Relaxed structures: InAs0.6875P0.3125/InAs0.0625P0.9375 on AlP0.3125Sb0.6875(001)

Each layer is strained to the substrate's lattice, and an alloy is one quasirandom cell.

Bulk InAs0.0625P0.9375, strained in its (001) plane (InAs0.0625P0.9375), relaxed in r2SCAN+rVV10:
{"group": "P-4m2", "cell": {"a": 8.408, "c": 11.686}, "sites": [["As", "1a", 0, 0, 0], ["In", "4j", 0, 0.25, 0.6249], ["In", "4j", 0, 0.2549, 0.1281], ["In", "4k", 0.2503, 0.5, 0.875], ["In", "4k", 0.2507, 0.5, 0.376], ["P", "1b", 0.5, 0.5, 0], ["P", "1c", 0.5, 0.5, 0.5], ["P", "1d", 0, 0, 0.5], ["P", "2g", 0, 0.5, 0.5001], ["P", "2g", 0, 0.5, 0.9997], ["P", "8l", 0.2507, 0.251, 0.7489]]}

A superlattice of the two layers (20 As, 48 In and 28 P atoms), relaxed in r2SCAN:
96
Lattice="8.4075 0 0 0 8.4075 0 0 0 35.8644" pbc="T T T"
In 4.241 0.002 0.747
In 4.219 4.202 0.716
In 8.394 4.207 0.719
In 8.37 8.405 0.75
As 2.102 0.002 2.269
P 6.306 0.002 2.253
As 2.102 4.202 2.251
As 6.306 4.202 2.276
In 2.1 2.111 3.818
In 6.307 2.054 3.77
In 2.098 6.296 3.811
In 6.309 6.353 3.763
As 4.22 2.107 5.349
As 4.22 6.301 5.331
As 8.391 6.301 5.349
As 8.391 2.107 5.353
In 8.407 -0.001 6.892
In 4.253 4.214 6.908
In 8.357 4.205 6.924
In 4.205 8.398 6.876
As 2.109 4.215 8.425
P 6.297 4.215 8.432
As 2.11 8.396 8.429
As 6.298 8.397 8.432
In 6.265 2.143 9.915
In 2.147 2.098 9.962
In 2.103 6.31 10.001
In 6.303 6.266 9.955
P 4.221 2.099 11.439
As 8.394 2.098 11.438
P 4.218 6.308 11.437
P 8.392 6.309 11.434
In 0.003 4.247 12.922
In 4.202 4.205 12.882
In 4.253 8.405 12.909
In 8.357 8.364 12.949
As 6.294 4.21 14.44
As 2.112 8.399 14.434
P 6.294 8.398 14.448
As 2.114 4.212 14.456
In 6.305 2.066 15.937
In 2.102 2.094 15.99
In 2.113 6.313 16.007
In 6.293 6.339 15.954
As 4.222 2.104 17.52
As 8.389 2.104 17.518
As 4.222 6.303 17.543
As 8.389 6.303 17.52
In 4.249 0.006 19.073
In 8.362 0 19.064
In 4.215 4.198 19.095
In 8.396 4.203 19.087
P 2.1 4.202 20.54
As 2.099 0.002 20.558
P 6.308 0.002 20.571
P 6.308 4.202 20.562
In 2.1 2.146 22.05
In 6.307 2.105 22.023
In 2.101 6.261 22.047
In 6.306 6.302 22.019
P 4.21 2.109 23.485
P 8.401 2.109 23.489
P 4.21 6.298 23.484
P 8.401 6.298 23.485
In 0.001 -0.001 24.932
In 4.202 0 24.93
In 4.208 4.204 24.942
In 8.403 4.204 24.943
P 2.102 0 26.388
P 6.305 0 26.386
P 2.102 4.204 26.388
P 6.305 4.204 26.387
In 2.102 2.102 27.842
In 6.305 2.108 27.833
In 2.102 6.306 27.842
In 6.305 6.299 27.834
P 4.209 2.113 29.288
P 8.403 2.113 29.289
P 4.209 6.295 29.29
P 8.403 6.295 29.289
In 4.245 0.001 30.718
In 8.367 0 30.717
In 0.002 4.204 30.762
In 4.202 4.203 30.762
As 2.102 0.002 32.211
P 6.306 0.001 32.21
P 2.102 4.203 32.228
P 6.306 4.203 32.212
In 2.097 2.133 33.72
In 6.31 2.103 33.666
In 2.103 6.275 33.715
In 6.305 6.306 33.662
P 4.221 2.097 35.142
P 8.39 2.098 35.148
P 4.221 6.31 35.145
P 8.391 6.311 35.142
